Relaxed surfaces of FeBi3 (Pnma)

Miller indices refer to the conventional cell with roughly a = 8.8 Å, b = 4.2 Å, c = 11.8 Å. A slab's termination, or an adsorbate's site, needn't be the most stable one. Unless it was free, the lattice is the bulk crystal's, which may come from another functional.

A (101) slab (24 Bi and 8 Fe atoms, net moment 0.7 μB), relaxed in r2SCAN+rVV10:
32
Lattice="4.0802 0 0 0 14.8591 0 0 0 28.2915" pbc="T T F"
Bi 3.06 14.124 7.261
Bi 1.02 7.197 8.293
Bi 1.02 1.396 8.535
Bi 3.06 4.602 8.884
Bi 1.02 12.801 9.509
Bi 3.06 9.569 9.64
Fe 3.06 14.728 9.861
Fe 3.06 6.898 10.268
Fe 1.02 8.041 10.916
Fe 1.02 0.27 11.082
Bi 3.06 2.189 11.39
Bi 1.02 5.342 11.412
Bi 1.02 10.464 12.115
Bi 3.06 13.6 12.377
Bi 3.06 7.862 12.857
Bi 1.02 0.877 13.762
Bi 3.06 4.647 14.529
Bi 1.02 12.521 15.435
Bi 1.02 6.783 15.914
Bi 3.06 9.919 16.176
Bi 3.06 0.182 16.88
Bi 1.02 3.334 16.901
Fe 3.06 5.254 17.209
Fe 3.06 12.341 17.376
Fe 1.02 13.485 18.023
Fe 1.02 5.655 18.43
Bi 1.02 10.814 18.651
Bi 3.06 7.582 18.782
Bi 1.02 0.922 19.408
Bi 3.06 4.128 19.756
Bi 3.06 13.185 19.999
Bi 1.02 6.258 21.03

A (100) slab (24 Bi and 8 Fe atoms), relaxed in r2SCAN+rVV10:
32
Lattice="4.0802 0 0 0 11.7778 0 0 0 34.4298" pbc="T T F"
Bi 3.06 1.159 7.274
Bi 1.02 10.642 8.378
Bi 1.02 2.252 9.601
Fe 3.06 0.305 9.769
Bi 3.06 9.622 11.003
Fe 1.02 11.642 10.98
Bi 3.06 4.523 11.8
Bi 3.06 1.181 12.389
Bi 1.02 6.996 12.887
Bi 1.02 10.407 13.429
Bi 1.02 3.685 14.252
Fe 3.06 5.645 14.311
Fe 1.02 6.11 15.552
Bi 3.06 8.071 15.595
Bi 3.06 1.369 16.375
Bi 3.06 4.744 16.948
Bi 1.02 10.63 17.483
Bi 1.02 7.252 18.058
Bi 1.02 2.181 18.834
Fe 3.06 0.219 18.878
Fe 1.02 11.532 20.119
Bi 3.06 9.572 20.18
Bi 3.06 4.517 21
Bi 3.06 1.103 21.544
Bi 1.02 7.068 22.043
Bi 1.02 10.412 22.631
Bi 1.02 3.731 23.426
Fe 3.06 5.75 23.45
Fe 1.02 6.19 24.661
Bi 3.06 8.136 24.833
Bi 3.06 4.747 26.052
Bi 1.02 7.041 27.158

A (302) slab (48 Bi and 16 Fe atoms, net moment 0.8 μB), relaxed in r2SCAN+rVV10 with the first 43 atoms held:
64
Lattice="4.0802 0 0 0 39.7084 0 0 0 29.5925" pbc="T T F"
Fe 3.06 6.841 11.504
Bi 3.06 9.583 11.694
Bi 1.02 16.198 11.687
Bi 3.06 1.982 11.836
Bi 1.02 12.632 12.181
Bi 1.02 5.031 12.323
Bi 3.06 38.124 12.33
Bi 1.02 22.127 12.403
Fe 1.02 7.774 12.513
Bi 3.06 19.303 12.453
Bi 3.06 28.935 12.604
Fe 3.06 14.476 12.679
Fe 1.02 14.752 14.026
Bi 1.02 0.293 14.1
Fe 3.06 21.455 14.191
Bi 3.06 7.101 14.301
Bi 1.02 9.925 14.251
Bi 3.06 24.197 14.381
Bi 1.02 30.812 14.374
Bi 3.06 16.596 14.523
Bi 1.02 27.246 14.869
Bi 3.06 13.03 15.017
Bi 1.02 19.645 15.01
Bi 3.06 33.917 15.14
Bi 1.02 36.741 15.09
Fe 1.02 22.388 15.2
Bi 3.06 3.841 15.291
Fe 3.06 29.09 15.366
Fe 1.02 29.366 16.713
Bi 1.02 14.907 16.787
Bi 1.02 24.539 16.938
Fe 3.06 36.069 16.878
Bi 3.06 21.715 16.988
Bi 1.02 5.718 17.062
Bi 3.06 38.812 17.068
Bi 3.06 31.21 17.21
Bi 1.02 2.152 17.556
Bi 3.06 27.644 17.704
Bi 1.02 34.259 17.697
Bi 3.06 8.823 17.827
Bi 1.02 11.647 17.777
Fe 1.02 37.002 17.888
Fe 3.06 3.996 18.053
Bi 3.06 39.191 7.445
Bi 1.02 1.562 8.947
Bi 1.02 37.712 9.555
Bi 3.06 4.852 9.733
Bi 1.02 7.587 9.737
Fe 3.06 39.637 10.036
Bi 3.06 14.282 10.057
Fe 1.02 0.147 11.326
Bi 1.02 29.52 19.331
Fe 1.02 4.213 19.357
Fe 3.06 10.975 19.556
Bi 3.06 36.261 19.661
Bi 1.02 38.964 19.681
Bi 3.06 13.729 19.842
Bi 3.06 6.029 20.009
Bi 3.06 2.474 20.416
Bi 1.02 9.121 20.354
Fe 1.02 11.871 20.509
Bi 1.02 4.357 22.026
Bi 3.06 11.114 22.336
Bi 1.02 13.69 22.403

A (201) slab (36 Bi and 12 Fe atoms, net moment 0.5 μB), relaxed in r2SCAN+rVV10 with the first 31 atoms held:
48
Lattice="4.0802 0 0 0 25.2378 0 0 0 30.9849" pbc="T T F"
Bi 3.06 14.319 11.458
Bi 3.06 1.846 12.052
Fe 3.06 6.712 12.239
Bi 3.06 23.486 12.163
Bi 3.06 9.419 12.72
Bi 1.02 4.826 12.861
Fe 1.02 7.533 13.342
Bi 1.02 15.997 13.418
Bi 1.02 12.399 13.529
Bi 1.02 25.164 14.123
Fe 3.06 14.18 14.22
Bi 3.06 19.003 14.51
Bi 1.02 21.816 14.761
Bi 3.06 6.674 15.048
Bi 1.02 9.487 15.299
Fe 1.02 14.31 15.589
Bi 3.06 3.326 15.686
Bi 3.06 16.091 16.28
Bi 3.06 12.493 16.391
Fe 3.06 20.957 16.467
Bi 3.06 23.664 16.948
Bi 1.02 19.071 17.089
Bi 1.02 5.004 17.646
Fe 1.02 21.777 17.57
Bi 1.02 1.406 17.757
Fe 3.06 3.187 18.448
Bi 1.02 14.171 18.351
Bi 3.06 8.01 18.738
Bi 1.02 10.823 18.989
Bi 3.06 20.919 19.276
Bi 1.02 23.732 19.527
Bi 3.06 25.078 7.418
Bi 1.02 1.742 9.139
Bi 1.02 23.375 9.357
Fe 3.06 25.235 10.043
Bi 3.06 4.933 10.259
Bi 1.02 7.64 10.559
Fe 1.02 0.074 11.348
Fe 1.02 3.278 19.769
Bi 3.06 5.027 20.599
Bi 3.06 1.461 20.672
Fe 3.06 9.976 20.684
Bi 1.02 8.054 21.288
Bi 3.06 12.686 21.251
Fe 1.02 10.772 21.725
Bi 1.02 3.177 22.447
Bi 3.06 9.835 23.467
Bi 1.02 12.384 23.799
